Relaxed structures from a DFT study of Ru(acac)2(CO)2 adsorbed on Ru(0001) precovered with 13.2 Al per nm²

They can include metastable forms and reference structures, such as a clean host or a free molecule. Learned potentials proposed many of the starting structures, and made any amorphous part.

A slab (Al21C12H14O6Ru101), relaxed in rev-vdW-DF2 with the first 50 atoms held:
154
Lattice="13.5531 0 0 -6.7765 11.7373 0 0 0 30" pbc="T T F"
Ru 0 1.565 6
Ru 2.711 1.565 6
Ru 5.421 1.565 6
Ru 8.132 1.565 6
Ru 10.842 1.565 6
Ru -1.355 3.912 6
Ru 1.355 3.912 6
Ru 4.066 3.912 6
Ru 6.777 3.912 6
Ru 9.487 3.912 6
Ru -2.711 6.26 6
Ru 0 6.26 6
Ru 2.711 6.26 6
Ru 5.421 6.26 6
Ru 8.132 6.26 6
Ru -4.066 8.607 6
Ru -1.355 8.607 6
Ru 1.355 8.607 6
Ru 4.066 8.607 6
Ru 6.776 8.607 6
Ru -5.421 10.955 6
Ru -2.711 10.955 6
Ru 0 10.955 6
Ru 2.711 10.955 6
Ru 5.421 10.955 6
Ru 1.355 0.782 8.138
Ru 4.066 0.782 8.138
Ru 6.777 0.782 8.138
Ru 9.487 0.782 8.138
Ru 12.198 0.782 8.138
Ru 0 3.13 8.138
Ru 2.711 3.13 8.138
Ru 5.421 3.13 8.138
Ru 8.132 3.13 8.138
Ru 10.843 3.13 8.138
Ru -1.355 5.477 8.138
Ru 1.355 5.477 8.138
Ru 4.066 5.477 8.138
Ru 6.777 5.477 8.138
Ru 9.487 5.477 8.138
Ru -2.711 7.825 8.138
Ru 0 7.825 8.138
Ru 2.711 7.825 8.138
Ru 5.421 7.825 8.138
Ru 8.132 7.825 8.138
Ru -4.066 10.172 8.138
Ru -1.355 10.172 8.138
Ru 1.355 10.172 8.138
Ru 4.066 10.172 8.138
Ru 6.777 10.172 8.138
Ru -0.002 1.561 10.246
Ru 5.42 1.562 10.246
Ru 10.84 1.562 10.23
Ru -1.354 3.914 10.22
Ru 1.357 3.909 10.248
Ru 4.063 3.91 10.23
Ru 6.785 3.914 10.249
Ru -2.721 6.257 10.249
Ru 0.009 6.26 10.238
Ru -4.068 8.607 10.232
Ru -1.346 8.614 10.24
Ru 6.778 8.607 10.24
Ru 0 10.955 10.234
Ru 2.718 10.951 10.247
Ru 2.71 1.568 10.263
Ru 8.133 1.564 10.251
Ru 9.48 3.926 10.255
Ru 2.709 6.268 10.252
Ru 5.432 6.254 10.267
Ru 8.138 6.252 10.277
Ru 1.357 8.608 10.251
Ru 4.054 8.608 10.252
Ru -5.423 10.95 10.253
Ru -2.713 10.959 10.252
Ru 5.42 10.953 10.256
Ru 5.413 3.127 12.345
Ru 10.858 3.143 12.316
Ru 4.07 5.449 12.345
Ru -1.349 5.469 12.313
Ru -2.694 7.833 12.337
Ru 1.355 0.777 12.379
Ru 4.069 0.788 12.393
Ru 6.775 0.789 12.382
Ru 9.494 0.789 12.38
Ru 12.194 0.791 12.377
Ru -0.016 3.125 12.351
Ru 2.716 3.133 12.377
Ru 8.143 3.127 12.362
Ru 1.337 5.464 12.388
Ru -0.018 7.811 12.372
Ru 5.424 7.828 12.368
Ru 8.141 7.842 12.365
Ru -4.068 10.151 12.38
Ru -1.36 10.172 12.381
Ru 1.353 10.184 12.373
Ru 4.074 10.171 12.403
Ru 6.782 10.154 12.374
Ru 6.795 5.443 12.498
Ru 9.52 5.476 12.539
Ru 2.716 7.827 12.463
Al 8.113 1.666 14.448
Al 10.833 1.777 14.431
Al 1.255 3.853 14.446
Al -2.4 4.579 14.401
Al 5.242 4.641 14.394
Al 2.776 6.122 14.398
Al 6.705 7.199 14.355
Al -3.984 7.428 14.409
Al 1.284 8.583 14.431
Al -0.022 1.603 14.467
Al 2.703 1.623 14.483
Al 5.4 1.762 14.48
Al 8.222 4.471 14.532
Al -0.168 6.158 14.482
Al -1.462 8.558 14.46
Al 4.226 8.551 14.489
Al -5.431 10.806 14.461
Al -2.784 10.935 14.491
Al -0.038 10.993 14.482
Al 2.715 10.996 14.48
Al 5.475 10.985 14.48
O 5.163 5.694 15.893
C 7.676 7.118 16.137
C 3.817 6.253 16.187
O 8.934 7.461 16.151
O 7.948 4.43 16.442
C 3.954 7.74 16.487
H 2.957 8.21 16.549
H 10.451 3.192 16.75
H 3.099 4.422 17.13
C 3.152 5.503 17.337
Ru 6.768 6.016 17.348
C 8.451 3.621 17.42
H 2.12 5.875 17.451
C 9.925 3.634 17.614
C 4.721 8.194 17.613
H 10.274 4.677 17.693
H 3.496 9.976 17.833
H 5.261 10.231 17.931
H 5.121 1.275 17.96
O 5.677 4.169 18.141
C 7.632 2.858 18.201
O 5.666 7.558 18.177
C 4.437 9.549 18.203
H 3.683 5.639 18.292
C 6.211 3.055 18.351
H 10.209 3.085 18.521
C 8.03 6.296 18.65
C 5.359 1.915 18.829
H 8.106 2.119 18.85
H 4.419 2.287 19.254
H 4.42 9.476 19.299
O 8.821 6.495 19.478
H 5.891 1.287 19.556

A slab (Al21Ru100), relaxed in rev-vdW-DF2 with the first 50 atoms held:
121
Lattice="13.5531 0 0 -6.7765 11.7373 0 0 0 30" pbc="T T F"
Ru 0 1.565 6
Ru 2.711 1.565 6
Ru 5.421 1.565 6
Ru 8.132 1.565 6
Ru 10.842 1.565 6
Ru -1.355 3.912 6
Ru 1.355 3.912 6
Ru 4.066 3.912 6
Ru 6.777 3.912 6
Ru 9.487 3.912 6
Ru -2.711 6.26 6
Ru 0 6.26 6
Ru 2.711 6.26 6
Ru 5.421 6.26 6
Ru 8.132 6.26 6
Ru -4.066 8.607 6
Ru -1.355 8.607 6
Ru 1.355 8.607 6
Ru 4.066 8.607 6
Ru 6.776 8.607 6
Ru -5.421 10.955 6
Ru -2.711 10.955 6
Ru 0 10.955 6
Ru 2.711 10.955 6
Ru 5.421 10.955 6
Ru 1.355 0.782 8.138
Ru 4.066 0.782 8.138
Ru 6.777 0.782 8.138
Ru 9.487 0.782 8.138
Ru 12.198 0.782 8.138
Ru 0 3.13 8.138
Ru 2.711 3.13 8.138
Ru 5.421 3.13 8.138
Ru 8.132 3.13 8.138
Ru 10.843 3.13 8.138
Ru -1.355 5.477 8.138
Ru 1.355 5.477 8.138
Ru 4.066 5.477 8.138
Ru 6.777 5.477 8.138
Ru 9.487 5.477 8.138
Ru -2.711 7.825 8.138
Ru 0 7.825 8.138
Ru 2.711 7.825 8.138
Ru 5.421 7.825 8.138
Ru 8.132 7.825 8.138
Ru -4.066 10.172 8.138
Ru -1.355 10.172 8.138
Ru 1.355 10.172 8.138
Ru 4.066 10.172 8.138
Ru 6.777 10.172 8.138
Ru 8.132 1.558 10.248
Ru -1.359 3.912 10.246
Ru 4.071 3.912 10.245
Ru 6.776 3.911 10.238
Ru 9.488 3.912 10.238
Ru -2.716 6.259 10.233
Ru 0.003 6.263 10.249
Ru 2.711 6.262 10.249
Ru 5.427 6.259 10.234
Ru -4.064 8.603 10.24
Ru -1.352 8.61 10.246
Ru 4.065 8.61 10.247
Ru 6.776 8.603 10.241
Ru -5.421 10.958 10.23
Ru -2.705 10.956 10.241
Ru 5.417 10.955 10.241
Ru 0 1.563 10.253
Ru 2.712 1.564 10.253
Ru 5.42 1.561 10.255
Ru 10.846 1.56 10.257
Ru 1.356 3.917 10.253
Ru 8.133 6.258 10.267
Ru 1.357 8.607 10.251
Ru -0.001 10.955 10.253
Ru 2.713 10.955 10.253
Ru -2.722 7.811 12.346
Ru 5.441 7.81 12.347
Ru -4.084 10.165 12.339
Ru 6.802 10.164 12.339
Ru 1.359 0.772 12.369
Ru 4.062 0.773 12.398
Ru 6.782 0.793 12.41
Ru 9.489 0.792 12.411
Ru 12.209 0.772 12.398
Ru -0.005 3.135 12.376
Ru 2.722 3.134 12.377
Ru 5.436 3.137 12.366
Ru 8.135 3.149 12.351
Ru 10.834 3.136 12.366
Ru -1.368 5.482 12.362
Ru 1.359 5.483 12.38
Ru 4.088 5.482 12.363
Ru 6.774 5.464 12.384
Ru 9.497 5.464 12.385
Ru -0.013 7.822 12.402
Ru 2.733 7.821 12.403
Ru 8.136 7.836 12.404
Ru -1.369 10.162 12.407
Ru 1.359 10.171 12.402
Ru 4.088 10.16 12.408
Al -5.418 9.548 14.449
Al 0.034 1.572 14.476
Al 2.674 1.572 14.477
Al 5.403 1.64 14.497
Al 10.859 1.639 14.495
Al 8.13 1.795 14.488
Al 1.353 3.918 14.467
Al -1.572 4.036 14.459
Al 4.278 4.033 14.46
Al 8.137 4.622 14.451
Al -0.082 6.228 14.489
Al 2.791 6.227 14.488
Al -3.933 6.976 14.457
Al 6.655 6.976 14.457
Al -1.564 8.512 14.486
Al 4.276 8.508 14.486
Al 1.355 8.587 14.492
Al -2.927 10.874 14.479
Al 5.637 10.87 14.477
Al -0.055 10.963 14.487
Al 2.765 10.96 14.486
